Relaxed point defects in CuPdSc2 (Fm-3m)

Each is one defect in a periodic cell, named by the atoms that it adds and removes. Nearby atoms may have rearranged, and its site needn't be the most stable one. Unless it was free, the lattice is the bulk crystal's, which may come from another functional.

One Cu vacancy (Cu15Pd16Sc32), relaxed in r2SCAN+rVV10:
63
Lattice="-6.5132 6.5132 -6.5132 6.5132 6.5132 -6.5132 6.5132 -6.5132 -6.5132" pbc="T T T"
Sc 4.883 4.883 -14.657
Cu 3.245 3.245 -13.026
Pd 6.513 3.257 -13.026
Pd 3.257 6.513 -13.026
Sc 1.61 1.61 -11.417
Sc 4.882 1.631 -11.396
Sc 8.144 1.631 -11.396
Sc 1.631 4.882 -11.396
Sc 4.883 4.883 -11.396
Sc 1.631 8.144 -11.396
Cu 3.245 0 -9.781
Pd 6.513 0 -9.77
Cu 9.781 0 -9.781
Cu 0 3.245 -9.781
Pd 3.257 3.257 -9.77
Cu 6.513 3.268 -9.759
Pd 0 6.513 -9.77
Cu 3.268 6.513 -9.759
Cu 0 9.781 -9.781
Pd 0 0 -9.728
Sc 1.631 -1.631 -8.144
Sc 4.883 -1.631 -8.144
Sc 8.144 -1.631 -8.144
Sc -1.631 1.631 -8.144
Sc 1.631 1.631 -8.144
Sc 4.883 1.631 -8.144
Sc 8.144 1.631 -8.144
Sc -1.631 4.883 -8.144
Sc 1.631 4.883 -8.144
Sc 4.904 4.904 -8.123
Sc -1.631 8.144 -8.144
Sc 1.631 8.144 -8.144
Cu 3.268 -3.268 -6.513
Pd 6.513 -3.214 -6.513
Cu 0 0 -6.513
Pd 3.257 0 -6.513
Cu 6.513 0 -6.513
Pd 6.513 3.214 -6.513
Cu -3.268 3.268 -6.513
Pd 0 3.257 -6.513
Cu 3.268 3.268 -6.513
Pd -3.214 6.513 -6.513
Cu 0 6.513 -6.513
Pd 3.214 6.513 -6.513
Sc 4.904 -4.904 -4.904
Sc 1.631 -1.631 -4.882
Sc 4.883 -1.631 -4.883
Sc -1.631 1.631 -4.882
Sc 1.631 1.631 -4.882
Sc 4.883 1.631 -4.883
Sc -4.904 4.904 -4.904
Sc -1.631 4.883 -4.883
Sc 1.631 4.883 -4.883
Sc 4.904 4.904 -4.904
Pd 3.257 -3.257 -3.257
Pd 0 0 -3.299
Pd -3.257 3.257 -3.257
Pd 3.257 3.257 -3.257
Cu 3.245 0 -3.245
Cu 0 3.245 -3.245
Sc 1.61 -1.61 -1.61
Sc -1.61 1.61 -1.61
Sc 1.61 1.61 -1.61
